Relaxed structures from a DFT study of CCN adsorbed on Si-terminated NiSi2(111)

They can include metastable forms and reference structures, such as a clean host or a free molecule. Learned potentials proposed many of the starting structures, and made any amorphous part.

A slab (C2NNi36Si72), relaxed in rev-vdW-DF2 with the first 54 atoms held:
111
Lattice="11.5344 0 0 -5.7672 9.9891 0 0 0 27.5" pbc="T T F"
Si 0 2.22 6
Si 3.845 2.22 6
Si 7.69 2.22 6
Si -1.922 5.55 6
Si 1.922 5.55 6
Si 5.767 5.55 6
Si -3.845 8.879 6
Si 0 8.879 6
Si 3.845 8.879 6
Ni 1.922 1.11 6.785
Ni 5.767 1.11 6.785
Ni 9.612 1.11 6.785
Ni 0 4.44 6.785
Ni 3.845 4.44 6.785
Ni 7.69 4.44 6.785
Ni -1.922 7.769 6.785
Ni 1.922 7.769 6.785
Ni 5.767 7.769 6.785
Si 0 0 7.57
Si 3.845 0 7.57
Si 7.69 0 7.57
Si -1.922 3.33 7.57
Si 1.922 3.33 7.57
Si 5.767 3.33 7.57
Si -3.845 6.659 7.57
Si 0 6.659 7.57
Si 3.845 6.659 7.57
Si 1.922 1.11 9.139
Si 5.767 1.11 9.139
Si 9.612 1.11 9.139
Si 0 4.44 9.139
Si 3.845 4.44 9.139
Si 7.69 4.44 9.139
Si -1.922 7.769 9.139
Si 1.922 7.769 9.139
Si 5.767 7.769 9.139
Ni 0 0 9.924
Ni 3.845 0 9.924
Ni 7.69 0 9.924
Ni -1.922 3.33 9.924
Ni 1.922 3.33 9.924
Ni 5.767 3.33 9.924
Ni -3.845 6.659 9.924
Ni 0 6.659 9.924
Ni 3.845 6.659 9.924
Si 0 2.22 10.709
Si 3.845 2.22 10.709
Si 7.69 2.22 10.709
Si -1.922 5.55 10.709
Si 1.922 5.55 10.709
Si 5.767 5.55 10.709
Si -3.845 8.879 10.709
Si 0 8.879 10.709
Si 3.845 8.879 10.709
Si 3.874 0.005 12.282
Si -1.894 3.309 12.276
Si 1.95 3.314 12.272
Si 5.777 3.302 12.282
Si -3.802 6.635 12.281
Si 0.032 6.645 12.276
Si 3.874 6.63 12.272
Si -5.728 9.978 12.272
Si 1.939 9.979 12.26
Ni 3.858 8.871 13.023
Ni 0.032 2.198 13.059
Ni 3.849 2.217 13.129
Ni 7.713 2.196 13.063
Ni -1.876 5.522 13.059
Ni 1.957 5.532 13.059
Ni 5.8 5.511 13.055
Ni -3.795 8.87 13.055
Ni 0.032 8.871 13.063
Si 5.802 7.749 13.735
Si 9.641 1.094 13.848
Si 7.728 4.414 13.843
Si -1.881 7.749 13.843
Si 1.951 7.752 13.848
Si 1.934 1.081 13.93
Si 5.785 1.099 13.874
Si 0.056 4.407 13.864
Si 3.875 4.444 13.93
Si 3.889 8.853 15.347
Si 0.04 2.203 15.449
Si 7.73 2.166 15.445
Si -1.816 5.488 15.429
Si 1.957 5.523 15.449
Si 0.067 8.871 15.445
Si 3.845 2.22 15.528
Si 5.824 5.485 15.453
Si -3.761 8.862 15.453
Ni 5.867 7.711 15.939
Ni 7.774 4.376 16.138
Ni -1.826 7.727 16.138
Ni 9.656 1.048 16.16
Ni 5.78 1.103 16.182
Ni 0.063 4.403 16.18
Ni 1.997 7.761 16.16
Ni 1.904 1.045 16.279
Ni 3.892 4.488 16.279
Si -1.864 3.273 16.9
Si 5.832 3.324 16.928
Si -3.686 6.568 16.856
Si 0.078 6.637 16.9
Si -1.885 9.936 16.928
Si 1.957 9.969 16.907
Si 1.962 3.306 16.951
Si 3.941 6.842 17.037
Si 5.657 9.814 17.037
C 5.231 8.079 17.917
C 6.331 7.444 18.375
N 7.373 6.841 18.618

A slab (C2NNi36Si72), relaxed in rev-vdW-DF2 with the first 54 atoms held:
111
Lattice="11.5344 0 0 -5.7672 9.9891 0 0 0 27.5" pbc="T T F"
Si 0 2.22 6
Si 3.845 2.22 6
Si 7.69 2.22 6
Si -1.922 5.55 6
Si 1.922 5.55 6
Si 5.767 5.55 6
Si -3.845 8.879 6
Si 0 8.879 6
Si 3.845 8.879 6
Ni 1.922 1.11 6.785
Ni 5.767 1.11 6.785
Ni 9.612 1.11 6.785
Ni 0 4.44 6.785
Ni 3.845 4.44 6.785
Ni 7.69 4.44 6.785
Ni -1.922 7.769 6.785
Ni 1.922 7.769 6.785
Ni 5.767 7.769 6.785
Si 0 0 7.57
Si 3.845 0 7.57
Si 7.69 0 7.57
Si -1.922 3.33 7.57
Si 1.922 3.33 7.57
Si 5.767 3.33 7.57
Si -3.845 6.659 7.57
Si 0 6.659 7.57
Si 3.845 6.659 7.57
Si 1.922 1.11 9.139
Si 5.767 1.11 9.139
Si 9.612 1.11 9.139
Si 0 4.44 9.139
Si 3.845 4.44 9.139
Si 7.69 4.44 9.139
Si -1.922 7.769 9.139
Si 1.922 7.769 9.139
Si 5.767 7.769 9.139
Ni 0 0 9.924
Ni 3.845 0 9.924
Ni 7.69 0 9.924
Ni -1.922 3.33 9.924
Ni 1.922 3.33 9.924
Ni 5.767 3.33 9.924
Ni -3.845 6.659 9.924
Ni 0 6.659 9.924
Ni 3.845 6.659 9.924
Si 0 2.22 10.709
Si 3.845 2.22 10.709
Si 7.69 2.22 10.709
Si -1.922 5.55 10.709
Si 1.922 5.55 10.709
Si 5.767 5.55 10.709
Si -3.845 8.879 10.709
Si 0 8.879 10.709
Si 3.845 8.879 10.709
Si -1.882 3.319 12.272
Si 1.953 3.335 12.282
Si 5.785 3.32 12.26
Si -3.815 6.638 12.276
Si 0.028 6.643 12.272
Si 3.856 6.631 12.282
Si -5.724 9.964 12.281
Si -1.889 9.975 12.276
Si 1.952 9.96 12.272
Ni 7.704 2.212 13.023
Ni 0.051 2.211 13.055
Ni 3.878 2.212 13.063
Ni -1.889 5.527 13.06
Ni 1.927 5.547 13.129
Ni 5.791 5.526 13.063
Ni 3.878 8.841 13.055
Ni -3.797 8.852 13.059
Ni 0.036 8.862 13.059
Si 9.648 1.089 13.735
Si 1.965 1.089 13.842
Si 5.797 1.093 13.848
Si 7.72 4.423 13.848
Si 5.807 7.744 13.843
Si 0.013 4.411 13.93
Si 3.864 4.429 13.874
Si -1.865 7.736 13.864
Si 1.954 7.774 13.93
Si 7.736 2.194 15.346
Si 3.914 2.212 15.445
Si -1.88 5.532 15.449
Si 5.809 5.495 15.445
Si -3.736 8.817 15.429
Si 0.037 8.853 15.449
Si 0.086 2.202 15.453
Si 1.925 5.55 15.528
Si 3.904 8.815 15.453
Ni 9.714 1.052 15.939
Ni 2.022 1.068 16.137
Ni 5.854 7.706 16.138
Ni 5.845 1.102 16.16
Ni 3.859 4.432 16.182
Ni 7.736 4.378 16.16
Ni -1.857 7.732 16.18
Ni -0.016 4.374 16.28
Ni 1.971 7.818 16.28
Si 1.962 3.276 16.928
Si 5.804 3.309 16.908
Si -3.784 6.602 16.9
Si 3.912 6.654 16.928
Si -5.606 9.897 16.855
Si -1.842 9.966 16.9
Si 7.788 0.183 17.039
Si 9.504 3.153 17.037
Si 0.042 6.636 16.951
C 9.079 1.418 17.918
C 10.179 0.783 18.376
N 11.222 0.182 18.618

A slab (C2NNi36Si72), relaxed in rev-vdW-DF2 with the first 54 atoms held:
111
Lattice="11.5344 0 0 -5.7672 9.9891 0 0 0 27.5" pbc="T T F"
Si 0 2.22 6
Si 3.845 2.22 6
Si 7.69 2.22 6
Si -1.922 5.55 6
Si 1.922 5.55 6
Si 5.767 5.55 6
Si -3.845 8.879 6
Si 0 8.879 6
Si 3.845 8.879 6
Ni 1.922 1.11 6.785
Ni 5.767 1.11 6.785
Ni 9.612 1.11 6.785
Ni 0 4.44 6.785
Ni 3.845 4.44 6.785
Ni 7.69 4.44 6.785
Ni -1.922 7.769 6.785
Ni 1.922 7.769 6.785
Ni 5.767 7.769 6.785
Si 0 0 7.57
Si 3.845 0 7.57
Si 7.69 0 7.57
Si -1.922 3.33 7.57
Si 1.922 3.33 7.57
Si 5.767 3.33 7.57
Si -3.845 6.659 7.57
Si 0 6.659 7.57
Si 3.845 6.659 7.57
Si 1.922 1.11 9.139
Si 5.767 1.11 9.139
Si 9.612 1.11 9.139
Si 0 4.44 9.139
Si 3.845 4.44 9.139
Si 7.69 4.44 9.139
Si -1.922 7.769 9.139
Si 1.922 7.769 9.139
Si 5.767 7.769 9.139
Ni 0 0 9.924
Ni 3.845 0 9.924
Ni 7.69 0 9.924
Ni -1.922 3.33 9.924
Ni 1.922 3.33 9.924
Ni 5.767 3.33 9.924
Ni -3.845 6.659 9.924
Ni 0 6.659 9.924
Ni 3.845 6.659 9.924
Si 0 2.22 10.709
Si 3.845 2.22 10.709
Si 7.69 2.22 10.709
Si -1.922 5.55 10.709
Si 1.922 5.55 10.709
Si 5.767 5.55 10.709
Si -3.845 8.879 10.709
Si 0 8.879 10.709
Si 3.845 8.879 10.709
Si -1.907 3.318 12.274
Si 1.954 3.313 12.267
Si 5.795 3.338 12.277
Si -3.803 6.649 12.272
Si 0.035 6.639 12.275
Si 3.893 6.625 12.277
Si -5.739 9.957 12.274
Si -1.89 9.978 12.275
Si 1.947 9.967 12.279
Ni 0.028 2.2 13.036
Ni 7.695 2.213 13.042
Ni 3.876 8.832 13.041
Ni 3.875 2.215 13.064
Ni -1.887 5.532 13.06
Ni 1.962 5.52 13.066
Ni 5.837 5.552 13.122
Ni -3.807 8.865 13.057
Ni 0.025 8.854 13.057
Si 9.62 1.076 13.775
Si 1.954 1.094 13.851
Si 5.796 1.093 13.856
Si 0.037 4.416 13.855
Si 3.901 4.434 13.876
Si 7.753 4.41 13.934
Si -1.898 7.742 13.871
Si 1.959 7.742 13.855
Si 5.811 7.779 13.929
Si 0.033 2.179 15.364
Si 7.712 2.214 15.438
Si 0.049 8.847 15.425
Si 3.903 8.811 15.436
Si 3.876 2.22 15.451
Si -1.85 5.54 15.451
Si 1.988 5.486 15.451
Si 5.883 5.556 15.526
Si -3.765 8.856 15.452
Ni 9.559 1.019 16.004
Ni 1.944 1.104 16.153
Ni 5.779 1.093 16.156
Ni 0.057 4.368 16.158
Ni 3.947 4.438 16.18
Ni 1.967 7.696 16.155
Ni -1.845 7.754 16.173
Ni 7.829 4.389 16.271
Ni 5.846 7.823 16.268
Si 1.996 3.313 16.927
Si 5.855 3.303 16.924
Si 0.05 6.591 16.89
Si 3.915 6.66 16.922
Si 1.891 9.912 16.85
Si -1.906 9.979 16.889
Si -3.759 6.649 16.954
Si -0.029 0.229 17.085
Si -1.692 3.107 17.085
C 10.233 1.415 17.93
C 9.511 0.999 19.068
N 8.925 0.662 20.026
